Relaxed point defects in DyNbO4 (I41/a)

Each is one defect in a periodic cell, named by the atoms that it adds and removes. Nearby atoms may have rearranged, and its site needn't be the most stable one. Unless it was free, the lattice is the bulk crystal's, which may come from another functional.

One interstitial H atom (Dy10HNb10O40, atomic moments summing to 0.9 μB), loosely relaxed in r2SCAN:
61
Lattice="7.7867 2.5956 -5.4826 -2.5956 7.7867 -5.4826 7.7867 2.5956 5.4826" pbc="T T T"
O 6.784 7.904 -8.528
O 4.071 7.809 -7.978
O 5.947 10.607 -7.651
Dy 7.838 6.505 -6.865
Nb 5.12 8.887 -6.732
O 1.267 8.069 -5.826
O 6.604 8.119 -5.802
O 9.098 10.016 -5.84
O 3.974 7.506 -5.239
O 11.663 10.726 -5.175
O 1.346 5.485 -5.14
O 6.547 5.554 -5.109
O -1.348 7.419 -5.066
O 9.138 7.441 -5.133
O 6.531 10.76 -5.046
Dy 7.785 3.899 -4.182
Nb 0.014 6.453 -4.169
Nb 5.205 6.486 -4.168
Dy 2.59 9.1 -4.153
Dy 2.645 3.864 -4.128
Nb 10.394 6.467 -4.112
Dy 7.777 9.065 -4.1
Nb 10.401 11.633 -4.077
O 6.093 2.652 -3.197
O 4.294 5.19 -3.151
O 9.465 5.153 -3.147
O 6.136 7.724 -3.076
O 0.849 7.776 -3.115
O 11.369 7.757 -3.107
O 9.342 10.388 -3.082
O 3.546 2.589 -2.37
O 1.684 5.192 -2.397
O 12.041 5.181 -2.396
O 8.748 7.741 -2.397
O 3.505 7.77 -2.434
O 13.951 7.833 -2.385
O 6.922 5.109 -2.309
O 6.806 10.354 -2.341
H 7.971 3.5 -1.73
Nb 2.611 1.271 -1.387
Dy 5.189 3.878 -1.37
Nb 2.611 6.482 -1.364
Nb 12.998 6.503 -1.422
Dy 5.168 9.072 -1.384
Dy 10.366 9.053 -1.415
Dy 10.466 3.892 -1.343
Nb 7.804 6.477 -1.341
O 1.308 2.23 -0.405
O 6.426 2.293 -0.369
O 9.143 5.531 -0.403
O 3.942 5.554 -0.388
O 14.31 5.578 -0.44
O 11.739 7.467 -0.372
O 6.538 7.481 -0.324
O 3.881 2.924 0.341
O 11.722 4.828 0.367
O 6.522 4.894 0.366
Nb 7.784 3.894 1.378
Dy 5.188 6.521 1.371
O 8.745 5.216 2.347
O 6.818 2.594 2.368

One interstitial H atom (Dy24HNb24O96, charge +1), relaxed in r2SCAN:
145
Lattice="7.7867 7.7867 5.4826 7.7867 -7.7867 -5.4826 -5.1911 5.1911 -10.9652" pbc="T T T"
Dy 2.558 -1.266 -15.16
O 4.257 -0.017 -14.09
O 1.713 -0.105 -13.281
O 3.346 -2.379 -13.114
H 2.767 -1.673 -12.745
Dy 5.272 -1.254 -12.289
Nb 2.602 1.291 -12.329
O 3.92 0.363 -11.34
O 1.297 2.228 -11.331
O 6.487 2.259 -11.331
O 1.314 -0.375 -10.586
O 6.513 -0.327 -10.583
O -1.281 2.916 -10.599
O 3.885 2.945 -10.597
O 9.08 2.937 -10.601
O 1.274 4.833 -10.59
O 6.465 4.85 -10.61
O 3.93 -2.201 -10.519
O -3.941 4.849 -10.543
Dy 5.201 -3.879 -9.57
Nb 7.799 -1.307 -9.586
Dy 0.016 1.282 -9.593
Dy 5.185 1.308 -9.584
Nb -2.589 3.885 -9.63
Nb 2.585 3.892 -9.595
Nb 7.757 3.885 -9.617
Dy -0.016 6.492 -9.598
Dy 5.176 6.489 -9.6
Nb 2.602 -1.293 -9.54
O 6.838 -2.595 -8.582
O 3.545 0.026 -8.561
O 8.742 -0.012 -8.586
O 1.636 2.598 -8.584
O 6.825 2.59 -8.591
O -1.757 5.215 -8.588
O 3.518 5.201 -8.597
O 8.717 5.167 -8.625
O 1.648 7.781 -8.599
O 6.857 7.775 -8.597
O 6.136 -5.184 -7.855
O 9.379 2.516 -7.86
O -0.977 2.615 -7.878
O 0.9 5.2 -7.851
O 6.12 5.191 -7.859
O 4.228 -2.6 -7.829
O 0.947 -0.006 -7.849
O 6.125 -0.007 -7.848
O 4.236 2.6 -7.848
O -0.928 7.797 -7.85
O 4.248 7.788 -7.848
Dy 7.785 -3.882 -6.858
Dy 7.738 1.258 -6.851
Dy 2.589 6.486 -6.857
Dy 7.753 6.475 -6.857
Nb 5.172 -1.297 -6.834
Dy 2.592 1.303 -6.84
Nb 10.291 3.712 -6.77
Nb -0.007 3.881 -6.844
Nb 5.189 3.889 -6.844
Nb 0.011 9.102 -6.841
Nb 5.191 9.086 -6.844
O 3.888 4.843 -5.851
O 9.065 4.827 -5.873
O 1.316 8.146 -5.851
O 6.496 8.128 -5.86
O 6.477 -2.243 -5.837
O 3.885 -0.341 -5.828
O 9.092 -0.333 -5.842
O 1.301 2.949 -5.849
O 6.498 2.941 -5.846
O 11.711 2.95 -5.823
O -1.292 4.851 -5.837
O 3.922 10.058 -5.806
O 9.18 2.325 -5.203
O 6.483 -4.829 -5.118
O 3.868 -2.934 -5.111
O 9.073 -2.948 -5.115
O 6.491 0.35 -5.096
O 1.296 0.354 -5.103
O 11.698 0.367 -5.109
O 3.893 2.249 -5.108
O -1.294 2.259 -5.123
O 1.307 5.542 -5.113
O 6.486 5.54 -5.11
O 3.891 7.444 -5.118
Nb 5.167 -3.886 -4.125
Nb 10.376 -3.892 -4.112
Dy 2.581 -1.292 -4.1
Dy 7.781 -1.312 -4.109
Nb -0.005 1.305 -4.109
Nb 5.182 1.296 -4.099
Nb 10.394 1.292 -4.112
Dy 2.597 3.896 -4.11
Dy 7.772 3.898 -4.104
Nb 5.187 6.495 -4.113
Dy 2.592 9.082 -4.123
O 6.15 -2.642 -3.09
O 11.326 -2.591 -3.112
O 4.236 -0.002 -3.091
O 9.427 0.003 -3.128
O 0.948 2.602 -3.11
O 6.134 2.599 -3.105
O 11.333 2.589 -3.104
O 4.235 5.204 -3.107
O 9.422 5.171 -3.098
O 6.126 7.811 -3.121
O 4.13 10.564 -3.015
O 3.545 -2.604 -2.374
O 8.733 -2.602 -2.374
O 1.644 -0.006 -2.351
O 6.837 -0.018 -2.367
O 12.011 0.001 -2.387
O 3.548 2.597 -2.375
O 8.729 2.581 -2.402
O 1.646 5.198 -2.372
O 6.83 5.196 -2.375
O 3.549 7.825 -2.372
Dy 5.192 -1.31 -1.368
Dy 10.373 -1.298 -1.374
Nb 2.6 1.301 -1.371
Nb 7.773 1.298 -1.377
Nb 12.954 1.305 -1.388
Dy 5.185 3.901 -1.368
Dy 10.362 3.887 -1.367
Nb 2.595 6.508 -1.383
Nb 7.783 6.484 -1.362
Dy 5.217 9.088 -1.372
O 9.073 0.352 -0.377
O 14.256 0.353 -0.393
O 1.286 2.247 -0.388
O 6.469 2.237 -0.371
O 11.669 2.255 -0.367
O 9.077 5.54 -0.355
O 3.891 5.563 -0.379
O 6.481 7.442 -0.373
O 3.864 0.319 -0.347
O 3.887 2.945 0.36
O 9.073 2.944 0.363
O 6.482 4.842 0.37
Nb 7.783 3.897 1.374
Dy 5.19 6.487 1.372
O 8.732 5.187 2.392
O 6.837 7.787 2.37
O 6.14 5.203 3.111
Dy 7.779 6.49 4.119

One interstitial H atom (Dy24HNb24O96, charge -1), relaxed in r2SCAN:
145
Lattice="7.7867 7.7867 5.4826 7.7867 -7.7867 -5.4826 -5.1911 5.1911 -10.9652" pbc="T T T"
Dy 2.554 -1.329 -15.087
O 4.256 -0.022 -14.089
O 3.538 -2.6 -13.358
O 1.677 -0.018 -13.317
Dy 5.182 -1.275 -12.335
Nb 2.591 1.313 -12.314
O 1.207 2.22 -11.383
O 3.897 0.346 -11.332
O 6.471 2.317 -11.348
O 6.678 5.153 -10.896
O 3.741 2.89 -10.689
O 3.886 -2.244 -10.615
O 1.288 -0.351 -10.601
O 6.493 -0.3 -10.599
O -1.319 2.954 -10.611
O 8.973 2.978 -10.622
O -3.898 4.835 -10.605
O 1.267 4.845 -10.606
H 5.719 3.694 -9.674
Dy 5.223 6.501 -9.651
Dy 5.194 -3.894 -9.591
Nb 2.613 -1.265 -9.604
Nb 7.775 -1.288 -9.606
Dy -0.014 1.305 -9.62
Dy 5.222 1.398 -9.579
Nb -2.597 3.913 -9.596
Nb 2.574 3.915 -9.608
Nb 7.536 3.876 -9.635
Dy -0.011 6.51 -9.603
O 8.651 5.163 -8.686
O 6.851 -2.606 -8.616
O 3.54 0.045 -8.606
O 8.759 -0.039 -8.581
O 1.637 2.604 -8.611
O -1.64 5.212 -8.591
O 3.567 5.194 -8.612
O 1.658 7.784 -8.618
O 6.848 7.799 -8.62
O 7.014 2.378 -8.541
O 6.119 -5.179 -7.866
O 4.233 -2.567 -7.881
O 0.937 0.026 -7.867
O 6.132 -0.029 -7.855
O -0.949 2.609 -7.866
O 0.958 5.203 -7.875
O 6.179 5.165 -7.907
O 4.255 7.78 -7.878
O 9.542 2.511 -7.773
O 4.25 2.6 -7.845
O -0.936 7.814 -7.84
Dy 7.771 -3.914 -6.864
Dy 2.581 1.316 -6.865
Nb -0.007 3.915 -6.868
Nb 5.191 3.911 -6.861
Dy 2.595 6.506 -6.876
Dy 7.805 6.484 -6.898
Nb 5.17 9.091 -6.861
Nb 5.172 -1.287 -6.842
Dy 7.813 1.27 -6.823
Nb 10.399 3.89 -6.845
Nb 0.002 9.12 -6.837
O 6.489 -2.245 -5.87
O 3.872 -0.306 -5.861
O 6.472 2.946 -5.855
O 1.296 2.973 -5.869
O 11.719 2.96 -5.85
O 9.057 4.825 -5.884
O -1.299 4.866 -5.857
O 3.889 4.86 -5.873
O 6.476 8.136 -5.874
O 1.306 8.151 -5.867
O 3.847 10.03 -5.875
O 9.092 -0.378 -5.843
O 11.665 0.352 -5.169
O 6.475 5.547 -5.153
O 6.532 -4.801 -5.083
O 9.072 -2.954 -5.12
O 3.879 -2.86 -5.134
O 6.477 0.343 -5.109
O 1.284 0.373 -5.13
O -1.299 2.25 -5.132
O 9.086 2.238 -5.078
O 3.872 2.266 -5.116
O 1.299 5.56 -5.128
O 3.875 7.455 -5.137
Nb 5.169 -3.876 -4.166
Nb 10.366 -3.892 -4.114
Dy 2.571 -1.273 -4.123
Dy 7.775 -1.315 -4.116
Nb -0.018 1.301 -4.113
Nb 5.174 1.309 -4.127
Nb 10.402 1.285 -4.105
Dy 2.579 3.905 -4.119
Dy 7.785 3.907 -4.13
Nb 5.178 6.505 -4.146
Dy 2.544 9.133 -4.126
O 6.1 -2.58 -3.141
O 11.305 -2.566 -3.126
O 4.224 0.014 -3.121
O 9.403 0.012 -3.103
O 0.949 2.593 -3.114
O 6.133 2.6 -3.126
O 11.301 2.63 -3.126
O 4.246 5.19 -3.146
O 9.425 5.221 -3.135
O 6.138 7.793 -3.14
O 4.26 10.374 -3.14
O 11.993 0.062 -2.503
O 3.507 -2.577 -2.378
O 8.72 -2.601 -2.394
O 1.628 0 -2.377
O 6.825 -0.004 -2.372
O 3.539 2.608 -2.379
O 8.712 2.627 -2.36
O 1.656 5.163 -2.372
O 6.834 5.191 -2.399
O 3.553 7.783 -2.413
Dy 5.163 -1.297 -1.39
Dy 10.38 -1.258 -1.382
Nb 2.581 1.304 -1.385
Nb 7.782 1.301 -1.387
Nb 12.934 1.283 -1.368
Dy 5.185 3.898 -1.392
Dy 10.376 3.936 -1.39
Nb 2.594 6.495 -1.405
Nb 7.774 6.5 -1.403
Dy 5.179 9.092 -1.399
O 14.414 0.476 -0.517
O 3.883 0.364 -0.374
O 9.081 0.351 -0.365
O 6.484 2.247 -0.386
O 1.311 2.253 -0.367
O 11.733 2.421 -0.384
O 3.899 5.548 -0.407
O 9.068 5.562 -0.384
O 6.463 7.436 -0.413
O 6.483 4.843 0.34
O 3.909 2.971 0.374
O 9.102 2.954 0.357
Nb 7.785 3.898 1.344
Dy 5.173 6.489 1.329
O 6.836 7.745 2.308
O 8.718 5.195 2.352
O 6.121 5.193 3.076
Dy 7.749 6.494 4.112

One interstitial Li atom (Dy10LiNb10O40, atomic moments summing to 0.9 μB), loosely relaxed in r2SCAN:
61
Lattice="7.7867 2.5956 -5.4826 -2.5956 7.7867 -5.4826 7.7867 2.5956 5.4826" pbc="T T T"
O 4.217 7.863 -7.813
O 6.171 10.322 -7.838
Dy 7.779 6.467 -6.83
Nb 5.187 9.101 -6.785
O 1.344 8.169 -5.895
O 9.063 9.895 -5.923
O 6.448 8.051 -5.799
O 1.294 5.517 -5.137
O 6.449 5.482 -5.089
O -1.263 7.486 -5.082
O 3.894 7.467 -5.133
O 6.496 10.654 -5.135
O 9.072 7.374 -4.994
O 11.688 10.789 -4.995
Li 10.381 9.087 -4.677
Dy 2.561 3.859 -4.131
Dy 7.786 3.891 -4.067
Nb -0.018 6.438 -4.118
Nb 5.21 6.538 -4.125
Dy 2.622 9.125 -4.129
Dy 7.735 9.055 -4.117
Nb 10.371 6.406 -4.031
Nb 10.394 11.768 -4.037
O 11.244 7.923 -3.241
O 9.515 10.255 -3.244
O 6.136 2.705 -3.056
O 9.432 5.084 -3.057
O -0.968 5.176 -3.083
O 4.157 5.284 -3.136
O 1.026 7.706 -3.136
O 6.152 7.8 -3.084
O 3.588 2.521 -2.429
O 1.574 4.984 -2.425
O 6.803 5.249 -2.36
O 11.98 5.274 -2.427
O 3.608 8.002 -2.42
O 8.76 7.71 -2.333
O 13.851 7.84 -2.333
O 6.912 10.324 -2.335
Nb 2.595 6.491 -1.745
Nb 2.582 1.297 -1.355
Dy 10.381 9.087 -1.366
Dy 10.453 3.795 -1.347
Dy 5.119 3.993 -1.347
Nb 7.787 6.471 -1.306
Nb 12.987 6.491 -1.347
Dy 5.198 9.105 -1.345
O 3.908 5.676 -0.441
O 11.632 7.412 -0.407
O 1.295 2.252 -0.343
O 6.509 2.34 -0.319
O 9.06 5.447 -0.321
O 14.272 5.526 -0.338
O 6.526 7.516 -0.318
O 3.871 2.974 0.345
O 11.698 4.82 0.344
O 6.477 4.918 0.349
Nb 7.785 3.893 1.285
Dy 5.238 6.518 1.367
O 6.847 2.699 2.394
O 8.725 5.089 2.393

One interstitial Li atom (Dy24LiNb24O96, charge +1), relaxed in r2SCAN:
145
Lattice="7.7867 7.7867 5.4826 7.7867 -7.7867 -5.4826 -5.1911 5.1911 -10.9652" pbc="T T T"
Dy 2.577 -1.305 -15.052
O 4.201 0.007 -14.042
O 3.508 -2.588 -13.306
O 1.599 -0.024 -13.318
Dy 5.178 -1.313 -12.331
Nb 2.575 1.272 -12.339
O 6.514 2.233 -11.35
O 3.887 0.37 -11.318
O 1.374 2.293 -11.271
O 3.892 -2.223 -10.561
O 1.287 -0.351 -10.593
O 6.484 -0.38 -10.591
O -1.282 2.926 -10.592
O 9.146 2.915 -10.625
O -3.928 4.835 -10.577
O 1.224 4.865 -10.624
O 4.005 3.017 -10.441
O 6.365 4.776 -10.444
Dy 5.196 -3.884 -9.574
Nb 2.591 -1.276 -9.569
Nb 7.788 -1.303 -9.565
Dy 5.223 1.198 -9.59
Dy 0.009 1.291 -9.57
Nb -2.599 3.886 -9.609
Nb 2.503 3.904 -9.625
Nb 7.865 3.88 -9.631
Dy -0.03 6.494 -9.588
Dy 5.143 6.595 -9.589
Li 5.182 3.899 -9.134
O 6.863 2.593 -8.669
O 3.514 5.191 -8.668
O 6.84 -2.604 -8.568
O 3.551 0.03 -8.572
O 8.754 0.005 -8.587
O 1.681 2.584 -8.564
O -1.673 5.186 -8.59
O 8.693 5.192 -8.563
O 1.619 7.791 -8.575
O 6.816 7.764 -8.568
O 9.431 2.614 -7.866
O 0.949 5.167 -7.869
O -0.979 7.78 -7.855
O 6.145 -5.176 -7.829
O 4.251 -2.58 -7.821
O 0.975 0.015 -7.838
O 6.165 -0.012 -7.838
O -0.919 2.585 -7.834
O 4.371 2.668 -7.751
O 6.006 5.113 -7.75
O 4.22 7.793 -7.826
Nb 0.012 9.071 -6.873
Dy 7.785 -3.894 -6.823
Nb 5.208 -1.298 -6.814
Dy 2.633 1.323 -6.825
Dy 7.816 1.291 -6.847
Nb 0.006 3.887 -6.822
Nb 10.373 3.889 -6.819
Dy 7.743 6.448 -6.828
Dy 2.574 6.485 -6.848
Nb 5.203 9.076 -6.825
Nb 5.192 3.886 -6.544
O -1.316 4.83 -5.851
O 1.298 8.125 -5.851
O 6.493 -2.262 -5.813
O 9.094 -0.357 -5.845
O 3.914 -0.325 -5.824
O 1.323 2.949 -5.828
O 11.702 2.965 -5.842
O 9.065 4.839 -5.823
O 6.494 8.107 -5.821
O 3.916 10.043 -5.839
O 6.59 2.884 -5.744
O 3.801 4.894 -5.743
O 6.463 -4.866 -5.1
O 3.902 -2.952 -5.086
O 9.075 -2.962 -5.076
O 6.511 0.321 -5.099
O 1.335 0.375 -5.094
O 11.704 0.366 -5.087
O 9.134 2.248 -5.113
O -1.286 2.259 -5.093
O 3.988 2.322 -5.089
O 1.265 5.532 -5.107
O 6.409 5.457 -5.091
O 3.895 7.454 -5.091
Nb 5.189 -3.907 -4.075
Nb 10.378 -3.9 -4.077
Dy 2.597 -1.294 -4.1
Dy 7.802 -1.308 -4.088
Nb 0.009 1.296 -4.1
Nb 5.242 1.281 -4.076
Nb 10.4 1.298 -4.081
Dy 2.567 3.9 -4.059
Dy 7.824 3.88 -4.06
Nb 5.163 6.494 -4.069
Dy 2.612 9.081 -4.103
O 6.158 -2.626 -3.067
O 11.326 -2.59 -3.095
O 4.247 -0.001 -3.103
O 9.442 -0.012 -3.105
O 0.941 2.592 -3.079
O 11.357 2.596 -3.078
O 9.449 5.201 -3.084
O 6.159 7.774 -3.089
O 4.262 10.38 -3.103
O 6.171 2.575 -3.045
O 4.222 5.208 -3.046
O 3.55 -2.614 -2.363
O 1.65 -0.003 -2.363
O 6.822 -0.002 -2.382
O 3.54 2.601 -2.351
O 8.764 2.597 -2.36
O 6.846 5.19 -2.355
O 3.567 7.795 -2.355
O 8.731 -2.585 -2.312
O 12.026 -0.01 -2.322
O 1.633 5.194 -2.349
Dy 5.178 -1.298 -1.368
Dy 10.376 -1.296 -1.355
Nb 2.579 1.306 -1.355
Nb 7.756 1.316 -1.382
Nb 12.974 1.318 -1.36
Dy 10.388 3.909 -1.352
Nb 2.61 6.49 -1.363
Nb 7.794 6.502 -1.364
Dy 5.187 3.9 -1.343
Dy 5.208 9.098 -1.35
O 3.863 0.337 -0.357
O 9.047 0.369 -0.385
O 9.096 5.567 -0.36
O 14.184 0.292 -0.305
O 1.266 2.229 -0.346
O 11.654 2.224 -0.35
O 6.484 2.259 -0.341
O 3.888 5.548 -0.337
O 6.511 7.454 -0.342
O 3.873 2.941 0.379
O 9.069 2.99 0.387
O 6.474 4.858 0.379
Nb 7.755 3.917 1.399
Dy 5.19 6.5 1.39
O 8.731 5.208 2.382
O 6.832 7.806 2.404
O 6.153 5.188 3.096
Dy 7.793 6.49 4.111

One interstitial Cl atom (ClDy10Nb10O40, charge +1), loosely relaxed in r2SCAN:
61
Lattice="7.7867 2.5956 -5.4826 -2.5956 7.7867 -5.4826 7.7867 2.5956 5.4826" pbc="T T T"
O 6.188 10.305 -7.901
O 4.288 7.819 -7.709
Dy 7.726 6.45 -6.885
Nb 5.236 9.102 -6.77
Dy 2.579 6.511 -6.576
O 1.326 8.142 -5.857
O 9.121 9.988 -5.912
O 6.494 8.073 -5.787
O 6.52 10.664 -5.159
O 6.459 5.478 -5.133
O 8.919 7.278 -5.097
O -1.278 7.495 -5.12
O 11.826 10.89 -5.088
O 1.251 5.52 -5.038
O 3.929 7.481 -5.046
Nb 10.234 6.18 -4.346
Nb 10.479 11.91 -4.283
Dy 2.536 3.875 -4.118
Dy 7.767 3.876 -4.112
Nb -0.062 6.501 -4.067
Nb 5.251 6.495 -4.088
Dy 7.758 9.041 -4.128
Dy 2.655 9.126 -4.107
Cl 10.414 9.022 -3.607
O 11.372 7.486 -3.388
O 9.387 10.651 -3.269
O 6.131 2.713 -3.111
O 9.426 5.04 -3.123
O -0.964 5.163 -3.085
O 4.176 5.247 -3.141
O 1.021 7.746 -3.116
O 6.154 7.816 -3.086
O 3.537 2.627 -2.458
O 1.615 5.105 -2.372
O 12.028 5.183 -2.449
O 6.796 5.259 -2.426
O 13.807 7.807 -2.363
O 3.574 7.886 -2.377
O 6.929 10.366 -2.363
O 8.679 7.766 -2.218
Nb 2.592 6.499 -1.529
Nb 2.664 1.315 -1.415
Dy 10.411 3.839 -1.394
Dy 5.167 3.955 -1.404
Nb 12.92 6.47 -1.383
Dy 5.237 9.126 -1.391
Nb 7.736 6.469 -1.29
O 3.879 5.615 -0.471
O 1.362 2.273 -0.352
O 11.618 7.445 -0.404
O 6.537 2.353 -0.335
O 9.05 5.45 -0.346
O 14.228 5.518 -0.349
O 6.477 7.503 -0.313
O 3.898 2.839 0.189
O 11.693 4.95 0.211
O 6.472 4.923 0.311
Nb 7.785 3.893 1.251
Dy 5.238 6.542 1.339
O 6.882 2.667 2.364
O 8.685 5.13 2.36

One interstitial Cl atom (ClDy10Nb10O40, atomic moments summing to 0.9 μB), loosely relaxed in r2SCAN:
61
Lattice="7.7867 2.5956 -5.4826 -2.5956 7.7867 -5.4826 7.7867 2.5956 5.4826" pbc="T T T"
O 6.266 10.223 -8.011
O 4.157 7.844 -7.842
Dy 7.703 6.426 -6.89
Nb 5.17 9.18 -6.814
O 8.998 9.833 -6.05
O 6.376 8.02 -5.912
O 1.352 8.148 -5.863
O 6.292 10.538 -5.347
O -1.198 7.474 -5.195
O 6.369 5.457 -5.118
O 3.827 7.41 -5.086
O 8.942 7.366 -5.119
O 11.72 10.852 -5.039
Dy 7.783 9.053 -4.175
Dy 7.791 3.899 -4.14
Dy 2.551 3.967 -4.076
Nb -0.059 6.424 -4.112
Nb 5.148 6.507 -4.105
Nb 10.307 6.508 -4.146
Dy 2.603 9.098 -4.085
Nb 10.623 11.559 -3.741
O -1.007 5.095 -3.169
O 9.462 5.112 -3.159
O 1.035 7.695 -3.187
O 6.125 7.818 -3.179
O 11.249 7.764 -3.119
O 9.54 10.108 -3.105
O 4.132 5.273 -3.026
O 6.397 2.566 -2.799
O 1.554 5.1 -2.439
O 6.786 5.208 -2.411
O 8.687 7.69 -2.399
O 6.895 10.374 -2.433
O 3.585 2.566 -2.251
O 3.573 7.835 -2.35
O 13.779 7.819 -2.331
O 12.117 5.079 -2.143
Dy 10.332 3.766 -1.593
Nb 2.584 6.436 -1.521
Dy 5.235 9.105 -1.425
Nb 2.574 1.25 -1.306
Dy 5.146 3.918 -1.323
Nb 7.727 6.466 -1.345
Dy 10.338 9.003 -1.339
Nb 13.015 6.475 -1.226
O 14.651 5.708 -0.569
O 1.312 2.286 -0.356
O 9 5.433 -0.402
O 6.404 7.431 -0.383
O 11.553 7.399 -0.355
O 6.425 2.263 -0.301
O 3.774 5.551 -0.337
O 8.986 8.059 0.32
O 6.412 4.87 0.359
O 3.918 2.979 0.463
O 12.711 5.484 0.732
Cl 10.937 4.109 0.856
Nb 7.754 3.871 1.254
Dy 5.123 6.439 1.391
O 6.869 2.61 2.305
O 8.635 5.149 2.33

One interstitial Cl atom (ClDy24Nb24O96, charge -1), loosely relaxed in r2SCAN:
145
Lattice="7.7867 7.7867 5.4826 7.7867 -7.7867 -5.4826 -5.1911 5.1911 -10.9652" pbc="T T T"
Dy 2.576 -1.326 -15.088
O 4.277 -0.092 -14.134
O 3.74 -2.717 -13.32
O 1.671 0.009 -13.333
Dy 5.233 -1.309 -12.342
Nb 2.557 1.294 -12.259
O 6.352 2.009 -11.58
O 1.073 2.165 -11.462
O 3.884 0.255 -11.35
O 3.554 2.759 -10.769
O 3.872 -2.323 -10.617
O 6.467 -0.423 -10.554
O 1.308 -0.284 -10.576
O -1.339 2.99 -10.596
O -3.801 4.835 -10.568
O 1.297 4.819 -10.619
O 9.119 3.161 -10.506
Cl 5.735 4.054 -10.126
O 7.678 5.704 -10.134
Dy 5.172 -3.963 -9.577
Nb 2.594 -1.319 -9.618
Nb 7.775 -1.335 -9.558
Dy -0.054 1.331 -9.601
Dy 5.209 1.298 -9.64
Nb 2.594 3.929 -9.594
Dy 0.021 6.492 -9.629
Dy 5.304 6.58 -9.566
Nb -2.592 3.879 -9.497
Nb 8.001 3.937 -9.241
O 6.821 -2.669 -8.614
O 3.533 0.006 -8.636
O 8.75 -0.035 -8.564
O 6.969 2.421 -8.553
O 1.601 2.643 -8.616
O -1.519 5.152 -8.566
O 3.572 5.238 -8.609
O 1.631 7.843 -8.574
O 6.817 7.931 -8.491
O 9.057 5.143 -8.163
O 4.203 -2.593 -7.895
O 6.123 -0.052 -7.883
O 0.92 0.06 -7.863
O -0.987 2.587 -7.856
O 4.241 2.624 -7.913
O 1.01 5.217 -7.881
O -0.92 7.671 -7.913
O 4.262 7.767 -7.859
O 6.031 -5.196 -7.806
O 9.428 2.656 -7.828
O 6.273 5.177 -7.741
Nb 0.01 9.026 -6.978
Dy 7.74 -3.956 -6.889
Nb 5.147 -1.312 -6.869
Dy 2.574 1.324 -6.902
Nb -0.012 3.928 -6.919
Dy 2.593 6.525 -6.864
Nb 5.188 9.109 -6.877
Dy 7.775 1.263 -6.846
Nb 5.173 3.899 -6.841
Nb 10.374 3.988 -6.777
Dy 7.817 6.567 -6.776
O 6.471 -2.262 -5.899
O 3.869 -0.3 -5.897
O 1.26 2.964 -5.885
O -1.303 4.796 -5.859
O 3.878 4.864 -5.873
O 3.829 9.975 -5.897
O 9.109 -0.329 -5.849
O 6.436 2.932 -5.82
O 11.62 2.874 -5.846
O 6.419 8.144 -5.799
O 1.28 8.207 -5.839
O 9.133 4.925 -5.659
O 3.876 -2.858 -5.156
O 9.071 -2.91 -5.202
O 1.316 0.365 -5.166
O 3.864 2.288 -5.171
O 6.515 -4.824 -5.095
O 6.472 0.337 -5.141
O -1.344 2.203 -5.104
O 9.006 2.28 -5.148
O 1.281 5.566 -5.141
O 6.489 5.561 -5.078
O 3.828 7.421 -5.087
O 11.725 0.357 -5.032
Nb 10.314 -3.967 -4.223
Nb 5.159 -3.866 -4.171
Dy 7.751 -1.311 -4.174
Nb -0.011 1.27 -4.152
Nb 5.172 1.331 -4.174
Nb 10.345 1.34 -4.186
Dy 2.582 -1.266 -4.146
Dy 2.548 3.894 -4.142
Dy 7.761 3.915 -4.084
Nb 5.162 6.504 -4.109
Dy 2.572 9.084 -4.102
O 11.296 -2.642 -3.248
O 6.051 -2.53 -3.21
O 4.254 0.026 -3.176
O 9.462 -0.016 -3.177
O 0.919 2.568 -3.113
O 6.118 2.584 -3.118
O 11.236 2.617 -3.149
O 4.211 5.179 -3.14
O 6.124 7.78 -3.1
O 4.25 10.273 -3.144
O 9.379 5.277 -3.041
O 8.654 -2.704 -2.491
O 3.483 -2.505 -2.357
O 1.684 0.001 -2.387
O 6.864 -0.027 -2.388
O 3.526 2.612 -2.423
O 8.714 2.602 -2.394
O 1.596 5.164 -2.426
O 6.813 5.177 -2.368
O 3.521 7.781 -2.363
O 12.132 -0.106 -2.064
Dy 10.269 -1.43 -1.605
Dy 5.159 -1.279 -1.409
Nb 2.607 1.319 -1.39
Nb 7.789 1.288 -1.387
Dy 5.181 3.894 -1.393
Dy 10.366 3.891 -1.377
Nb 2.551 6.455 -1.413
Nb 7.796 6.496 -1.413
Dy 5.166 9.057 -1.362
Nb 13.068 1.255 -1.132
O 14.809 0.595 -0.689
O 9.085 0.326 -0.43
O 3.957 0.418 -0.434
O 6.514 2.259 -0.364
O 9.04 5.526 -0.353
O 3.9 5.57 -0.446
O 6.482 7.41 -0.414
O 1.4 2.334 -0.326
O 11.664 2.379 -0.328
O 3.942 2.968 0.335
O 9.091 2.92 0.363
O 6.449 4.834 0.365
Nb 7.785 3.903 1.325
Dy 5.191 6.472 1.366
O 6.899 7.679 2.236
O 8.752 5.171 2.334
O 6.138 5.228 3.105
Dy 7.832 6.493 4.07
